Crystal record: Sc2Pd5PtSi (Cm)

This crystal was derived from Y2Pt6Si (R-3m; itself a constructed crystal) by replacing 83.3% of the Pt by Pd in an ordered pattern, then replacing Y by La, then replacing La by Sc.

We optimised the atoms and lattice with plane-wave r2SCAN in VASP, keeping the symmetry. We then ran N12 (VASP) on the result. For comparison we relaxed it with PBEsol (VASP) and the machine-learned potential SevenNet-l3i5.

Computing times, on virtual CPUs of a shared Intel Xeon server
Method | k-points | One run
r2SCAN (VASP) | 7×7×7 | not given
r2SCAN (GPAW) | 7×7×7 | 18 min on 8 CPUs
PBEsol (VASP) | 7×7×7 | not given
N12 (VASP) | 7×7×7 | not given
SevenNet-l3i5 | n/a | under 1 s on 1 CPU
One run is the wall time to compute the 9-atom cell from scratch, at fixed geometry with those k-points, plus any analysis of its bands, orbitals and charges, which differs between methods.

A machine-learned potential finds that this structure, once disturbed, distorts and gains at least 26 meV per atom. N12 is a nonseparable gradient functional of the Minnesota family, fitted to molecules and solids. The density of states is a broadened average over interpolated bands, and can be 20% or more from the value at the Fermi level itself.

The crystal is monoclinic (Cm). Its primitive cell in fractional coordinates:
a, b, c = 6.461, 6.461, 6.444 Å; α, β, γ = 50.67°, 50.67°, 50.71°
Si 0.002 0.002 0.995
Sc 0.2727 0.2727 0.2962
Sc 0.7258 0.7258 0.7134
Pd 0.7204 0.2279 0.7439
Pd 0.2777 0.7721 0.2561
Pd 0.7287 0.7287 0.2581
Pd 0.2279 0.7204 0.7439
Pd 0.7721 0.2777 0.2561
Pt 0.2728 0.2728 0.7373

At 0 K, SevenNet-l3i5 finds it unstable, with imaginary vibration in a supercell of 72 atoms (down to 29i cm⁻¹).

Property | r2SCAN | PBEsol | SevenNet-l3i5 | N12
Formation energy (eV/atom) | −0.879 | −0.854 | −0.884 | n/a
Volume per atom (Å³) | 16.49 | 16.12 | 16.83 | n/a
Bulk modulus (GPa) | n/a | n/a | 134 | n/a
Density of states within 0.4 eV of E_F (states/eV per atom) | 0.34 | 0.35 | n/a | 0.39

It has no band gap in r2SCAN.